Relaxed structures: P6222 NbGe2(10-10) on P-1 HfZrO4(101) [baddeleyite (-101)]

1 cell of NbGe2(10-10) on 1 of HfZrO4(101), with [1-210] along [010]; the film is strained by +4.8% and −0.4% in the plane and −0.2% along its normal. The learned potential PET-MAD placed the film on the substrate, for up to three pairs of terminations. DFT then relaxed up to 6 Å on each side of the interface, with the rest of the substrate held and the rest of the film rigid, and the same atoms of each slab alone.

The interface (18 Ge, 10 Hf, 9 Nb, 40 O and 10 Zr atoms), relaxed in r2SCAN+rVV10:
87
Lattice="5.1936 0 0 0.001 6.738 0 0 0 46.08" pbc="T T F"
O 3.058 5.844 6.777
O 3.867 2.094 7.679
Hf 2.816 4.057 7.705
O 1.419 2.438 7.884
Hf 2.558 0.579 8.087
O 1.662 5.322 8.718
O 4.304 4.267 8.947
Zr 5.082 2.293 9.381
O 3.954 0.296 9.591
O 1.316 0.764 9.907
Zr 0.256 5.556 10.131
O 0.926 3.598 10.667
O 3.525 2.464 10.87
Hf 2.854 0.568 11.496
O 3.876 5.305 11.659
O 1.389 5.781 11.924
Hf 2.434 3.766 12.029
O 1.78 1.837 12.671
O 4.367 0.728 12.861
Zr 5.013 5.521 13.507
O 3.96 3.54 13.646
O 1.312 4.016 13.889
Zr 0.258 2.035 14.029
O 0.903 0.089 14.674
O 3.492 5.718 14.865
Hf 2.841 3.766 15.477
O 3.875 1.782 15.624
O 1.383 2.268 15.879
Hf 2.417 0.285 16.027
O 1.767 5.07 16.639
O 4.354 3.961 16.829
Zr 5 2.016 17.475
O 3.946 0.034 17.614
O 1.298 0.511 17.857
Zr 0.245 5.267 17.997
O 0.891 3.322 18.642
O 3.478 2.213 18.833
Hf 2.828 0.261 19.445
O 3.863 5.015 19.593
O 1.37 5.501 19.847
Hf 2.404 3.517 19.995
O 1.754 1.565 20.607
O 4.341 0.456 20.798
Zr 5 5.251 21.447
O 3.923 3.269 21.608
O 1.28 3.739 21.814
Zr 0.237 1.76 21.962
O 0.936 6.575 22.548
O 3.558 5.425 22.899
Hf 2.812 3.484 23.438
O 3.877 1.502 23.593
O 1.346 1.989 23.822
Hf 2.396 0.015 23.969
O 1.594 4.822 24.416
O 4.12 3.627 24.982
Zr 5.014 1.725 25.455
O 3.858 6.499 25.621
O 1.281 0.204 25.783
Zr 0.225 5.004 25.868
O 0.963 3.088 26.409
Nb 2.71 6.552 27.473
Ge 3.73 2.11 28.03
Ge 1.654 4.095 28.07
Ge 0.105 6.565 28.695
Nb 4.096 4.273 29.472
Nb 1.451 1.944 29.61
Ge 2.741 6.45 30.273
Ge 4.002 1.97 30.908
Ge 1.488 4.242 30.942
Nb 0.159 6.475 31.618
Ge 1.496 1.979 32.342
Ge 4.027 4.221 32.307
Ge 2.773 6.475 33.044
Nb 4.066 1.969 33.768
Nb 1.467 4.248 33.767
Ge 0.173 6.479 34.511
Ge 1.43 1.982 35.216
Ge 4.114 4.236 35.223
Nb 2.768 6.478 35.843
Ge 4.074 1.966 36.615
Ge 1.474 4.249 36.61
Ge 0.181 6.474 37.549
Nb 1.514 1.958 37.984
Nb 4.021 4.26 37.99
Ge 2.772 6.48 38.741
Ge 1.232 4.293 39.346
Ge 4.317 1.923 39.352

The slab of P-1 HfZrO4(101) [baddeleyite (-101)] alone (10 Hf, 40 O and 10 Zr atoms), relaxed in r2SCAN+rVV10:
60
Lattice="5.1936 0 0 0.001 6.738 0 0 0 33.6" pbc="T T F"
O 3.058 5.844 6.826
O 3.867 2.094 7.727
Hf 2.816 4.057 7.753
O 1.419 2.438 7.932
Hf 2.558 0.579 8.135
O 1.662 5.322 8.766
O 4.304 4.267 8.995
Zr 5.082 2.293 9.429
O 3.954 0.296 9.639
O 1.316 0.764 9.956
Zr 0.256 5.556 10.179
O 0.926 3.598 10.715
O 3.525 2.464 10.919
Hf 2.854 0.568 11.545
O 3.876 5.305 11.707
O 1.389 5.781 11.972
Hf 2.434 3.766 12.077
O 1.78 1.837 12.719
O 4.367 0.728 12.91
Zr 5.013 5.521 13.555
O 3.96 3.54 13.695
O 1.312 4.016 13.938
Zr 0.258 2.035 14.077
O 0.903 0.089 14.723
O 3.492 5.718 14.913
Hf 2.841 3.766 15.525
O 3.875 1.782 15.673
O 1.383 2.268 15.928
Hf 2.417 0.285 16.076
O 1.767 5.07 16.687
O 4.354 3.961 16.878
Zr 5 2.016 17.523
O 3.946 0.034 17.663
O 1.298 0.511 17.906
Zr 0.245 5.267 18.046
O 0.891 3.322 18.691
O 3.478 2.213 18.881
Hf 2.828 0.261 19.493
O 3.863 5.015 19.641
O 1.37 5.501 19.896
Hf 2.404 3.517 20.044
O 1.754 1.565 20.655
O 4.341 0.456 20.846
Zr 4.984 5.258 21.513
O 3.946 3.254 21.598
O 1.277 3.726 21.88
Zr 0.228 1.729 22.019
O 0.836 6.547 22.736
O 3.389 5.468 22.782
Hf 2.816 3.497 23.388
O 3.846 1.539 23.623
O 1.375 2 23.92
Hf 2.455 0.011 24.128
O 4.461 3.763 24.53
O 1.84 4.744 24.7
Zr 5.111 1.731 25.417
O 3.969 6.586 25.601
O 1.233 0.226 25.816
Zr 0.182 4.995 25.785
O 0.246 3.206 26.758

The strained slab of P6222 NbGe2(10-10) alone (18 Ge and 9 Nb atoms), relaxed in r2SCAN+rVV10:
27
Lattice="5.1936 0 0 0.001 6.738 0 0 0 25.6" pbc="T T F"
Nb 2.772 6.402 7.02
Ge 3.818 2.046 7.195
Ge 1.722 4.022 7.196
Ge 0.175 6.402 7.931
Nb 1.48 1.848 8.748
Nb 4.06 4.22 8.748
Ge 2.77 6.403 9.634
Ge 4.049 1.896 10.105
Ge 1.492 4.171 10.105
Nb 0.174 6.402 10.891
Ge 1.502 1.932 11.559
Ge 4.038 4.134 11.56
Ge 2.774 6.4 12.296
Nb 4.068 1.894 13.019
Nb 1.469 4.174 13.018
Ge 0.174 6.405 13.763
Ge 1.431 1.908 14.467
Ge 4.116 4.161 14.474
Nb 2.77 6.403 15.094
Ge 4.076 1.891 15.866
Ge 1.475 4.174 15.861
Ge 0.182 6.399 16.8
Nb 1.516 1.883 17.235
Nb 4.023 4.185 17.241
Ge 2.773 6.406 17.992
Ge 4.318 1.849 18.603
Ge 1.233 4.218 18.597

The interface (18 Ge, 10 Hf, 9 Nb, 40 O and 10 Zr atoms), relaxed in r2SCAN+rVV10:
87
Lattice="5.1936 0 0 0.001 6.738 0 0 0 46.08" pbc="T T F"
O 4.848 0.855 6.77
O 4.019 3.836 7.693
Zr 5.077 5.802 7.715
O 1.297 4.189 7.908
Zr 0.15 2.324 8.093
O 1.014 0.339 8.758
O 3.562 6.022 8.947
Hf 2.811 4.038 9.391
O 3.915 2.04 9.6
O 1.409 2.516 9.928
Hf 2.447 0.568 10.142
O 1.786 5.343 10.668
O 4.363 4.213 10.86
Zr 5.024 2.322 11.526
O 3.986 0.323 11.675
O 1.322 0.786 11.924
Zr 0.268 5.521 12.029
O 0.917 3.595 12.701
O 3.504 2.486 12.892
Hf 2.853 0.533 13.504
O 3.889 5.287 13.652
O 1.396 5.774 13.907
Hf 2.43 3.79 14.054
O 1.78 1.837 14.666
O 4.367 0.728 14.857
Zr 5.013 5.521 15.502
O 3.96 3.54 15.642
O 1.312 4.016 15.885
Zr 0.258 2.035 16.024
O 0.903 0.089 16.669
O 3.492 5.718 16.86
Hf 2.841 3.766 17.472
O 3.875 1.782 17.62
O 1.383 2.268 17.875
Hf 2.417 0.285 18.023
O 1.767 5.07 18.634
O 4.354 3.961 18.825
Zr 5 2.016 19.47
O 3.946 0.034 19.61
O 1.298 0.511 19.853
Zr 0.245 5.267 19.992
O 0.891 3.322 20.638
O 3.478 2.213 20.828
Hf 2.817 0.264 21.45
O 3.883 5.014 21.615
O 1.374 5.496 21.831
Hf 2.4 3.516 21.988
O 1.702 1.587 22.548
O 4.256 0.438 22.886
Zr 4.995 5.241 23.462
O 3.913 3.265 23.618
O 1.297 3.736 23.832
Zr 0.225 1.768 23.969
O 1.038 6.584 24.431
O 3.663 5.392 25
Hf 2.776 3.478 25.459
O 3.916 1.5 25.619
O 1.343 1.96 25.802
Hf 2.377 0.018 25.891
O 1.635 4.847 26.393
Nb 5.065 1.56 27.48
Ge 4.048 3.863 28.018
Ge 0.933 5.84 28.064
Ge 2.478 1.582 28.703
Nb 3.68 6.026 29.466
Nb 1.126 3.698 29.609
Ge 5.033 1.465 30.274
Ge 3.771 3.725 30.906
Ge 1.094 5.996 30.939
Nb 2.422 1.491 31.619
Ge 1.086 3.735 32.341
Ge 3.749 5.976 32.305
Ge 5.01 1.496 33.043
Nb 3.705 3.722 33.766
Nb 1.111 6.002 33.767
Ge 2.41 1.491 34.51
Ge 1.159 3.734 35.221
Ge 3.668 5.988 35.215
Nb 5.005 1.492 35.842
Ge 3.712 3.721 36.609
Ge 1.119 6.004 36.613
Ge 2.418 1.496 37.548
Nb 1.066 3.71 37.989
Nb 3.753 6.013 37.983
Ge 5.009 1.49 38.74
Ge 3.469 3.678 39.344
Ge 1.362 6.047 39.35

The slab of P-1 HfZrO4(101) [baddeleyite (-101)] alone (10 Hf, 40 O and 10 Zr atoms), relaxed in r2SCAN+rVV10:
60
Lattice="5.1936 0 0 0.001 6.738 0 0 0 33.6" pbc="T T F"
O 4.848 0.855 6.827
O 4.019 3.836 7.75
Zr 5.077 5.802 7.771
O 1.297 4.189 7.965
Zr 0.15 2.324 8.15
O 1.014 0.339 8.815
O 3.562 6.022 9.004
Hf 2.811 4.038 9.447
O 3.915 2.04 9.656
O 1.409 2.516 9.985
Hf 2.447 0.568 10.198
O 1.786 5.343 10.725
O 4.363 4.213 10.916
Zr 5.024 2.322 11.582
O 3.986 0.323 11.732
O 1.322 0.786 11.981
Zr 0.268 5.521 12.086
O 0.917 3.595 12.758
O 3.504 2.486 12.949
Hf 2.853 0.533 13.56
O 3.889 5.287 13.708
O 1.396 5.774 13.963
Hf 2.43 3.79 14.111
O 1.78 1.837 14.723
O 4.367 0.728 14.913
Zr 5.013 5.521 15.559
O 3.96 3.54 15.698
O 1.312 4.016 15.941
Zr 0.258 2.035 16.081
O 0.903 0.089 16.726
O 3.492 5.718 16.917
Hf 2.841 3.766 17.528
O 3.875 1.782 17.676
O 1.383 2.268 17.931
Hf 2.417 0.285 18.079
O 1.767 5.07 18.691
O 4.354 3.961 18.881
Zr 5 2.016 19.527
O 3.946 0.034 19.666
O 1.298 0.511 19.909
Zr 0.245 5.267 20.049
O 0.891 3.322 20.694
O 3.478 2.213 20.885
Hf 2.834 0.274 21.524
O 3.858 4.998 21.611
O 1.378 5.485 21.906
Hf 2.407 3.48 22.053
O 1.797 1.558 22.74
O 4.425 0.478 22.783
Zr 4.998 5.249 23.407
O 3.942 3.296 23.653
O 1.268 3.743 23.94
Zr 0.164 1.758 24.151
O 3.358 5.53 24.56
O 0.793 6.496 24.729
Hf 2.688 3.472 25.427
O 3.822 1.599 25.626
O 1.387 1.977 25.849
Hf 2.432 6.735 25.805
O 2.357 4.953 26.758

The interface (18 Ge, 10 Hf, 9 Nb, 40 O and 10 Zr atoms), relaxed in r2SCAN+rVV10:
87
Lattice="5.1936 0 0 0.001 6.738 0 0 0 46.08" pbc="T T F"
O 4.848 0.855 6.809
O 4.019 3.836 7.732
Zr 5.077 5.802 7.754
O 1.297 4.189 7.948
Zr 0.15 2.324 8.133
O 1.014 0.339 8.798
O 3.562 6.022 8.987
Hf 2.811 4.038 9.43
O 3.915 2.04 9.639
O 1.409 2.516 9.967
Hf 2.447 0.568 10.181
O 1.786 5.343 10.708
O 4.363 4.213 10.899
Zr 5.024 2.322 11.565
O 3.986 0.323 11.715
O 1.322 0.786 11.964
Zr 0.268 5.521 12.069
O 0.917 3.595 12.741
O 3.504 2.486 12.931
Hf 2.853 0.533 13.543
O 3.889 5.287 13.691
O 1.396 5.774 13.946
Hf 2.43 3.79 14.094
O 1.78 1.837 14.705
O 4.367 0.728 14.896
Zr 5.013 5.521 15.541
O 3.96 3.54 15.681
O 1.312 4.016 15.924
Zr 0.258 2.035 16.064
O 0.903 0.089 16.709
O 3.492 5.718 16.899
Hf 2.841 3.766 17.511
O 3.875 1.782 17.659
O 1.383 2.268 17.914
Hf 2.417 0.285 18.062
O 1.767 5.07 18.673
O 4.354 3.961 18.864
Zr 5 2.016 19.509
O 3.946 0.034 19.649
O 1.298 0.511 19.892
Zr 0.245 5.267 20.032
O 0.891 3.322 20.677
O 3.478 2.213 20.868
Hf 2.832 0.268 21.494
O 3.862 5.015 21.611
O 1.372 5.493 21.894
Hf 2.408 3.503 22.025
O 1.79 1.557 22.696
O 4.419 0.459 22.774
Zr 5.01 5.252 23.445
O 3.967 3.317 23.582
O 1.301 3.742 23.889
Zr 0.172 1.767 24.048
O 3.369 5.486 24.672
O 0.826 6.536 24.736
O 3.735 1.522 25.382
Hf 2.809 3.489 25.397
Hf 2.433 0.014 25.884
O 1.326 2.038 25.869
O 2.263 4.916 26.868
Ge 4.689 3.865 27.273
Ge 1.365 1.944 27.845
Ge 5.095 6.566 28.351
Nb 3.904 2.042 29.019
Nb 1.395 4.388 28.957
Ge 2.632 6.57 29.815
Ge 3.989 4.376 30.295
Ge 1.406 2.132 30.513
Nb 0.071 6.576 31.178
Ge 3.95 2.122 31.783
Ge 1.401 4.364 31.843
Ge 2.69 6.601 32.527
Nb 1.372 2.081 33.258
Nb 3.972 4.361 33.259
Ge 0.075 6.593 33.981
Ge 4 2.124 34.718
Ge 1.346 4.32 34.715
Nb 2.673 6.591 35.375
Ge 1.407 2.088 36.19
Ge 3.943 4.357 36.186
Ge 0.08 6.593 36.664
Nb 4.01 2.049 37.523
Nb 1.336 4.402 37.523
Ge 2.681 6.592 38.434
Ge 1.185 2.233 39.081
Ge 4.175 4.202 39.086
Nb 0.082 6.584 39.282

The strained slab of P6222 NbGe2(10-10) alone (18 Ge and 9 Nb atoms), relaxed in r2SCAN+rVV10:
27
Lattice="5.1936 0 0 0.001 6.738 0 0 0 25.6" pbc="T T F"
Ge 1.496 2.001 7.041
Ge 3.624 4.445 7.042
Ge 5.157 6.592 7.62
Nb 3.926 2.075 8.337
Nb 1.195 4.37 8.336
Ge 2.561 6.592 8.985
Ge 1.27 2.076 9.731
Ge 3.85 4.37 9.731
Nb 5.157 6.592 10.505
Ge 3.816 2.096 11.122
Ge 1.303 4.35 11.121
Ge 2.56 6.592 11.845
Nb 1.26 2.083 12.572
Nb 3.86 4.363 12.572
Ge 5.156 6.594 13.295
Ge 3.888 2.126 14.032
Ge 1.234 4.322 14.029
Nb 2.561 6.592 14.689
Ge 1.294 2.09 15.503
Ge 3.831 4.358 15.5
Ge 5.162 6.595 15.978
Nb 3.898 2.05 16.837
Nb 1.224 4.404 16.837
Ge 2.569 6.594 17.747
Ge 1.073 2.235 18.395
Ge 4.063 4.204 18.4
Nb 5.164 6.586 18.595
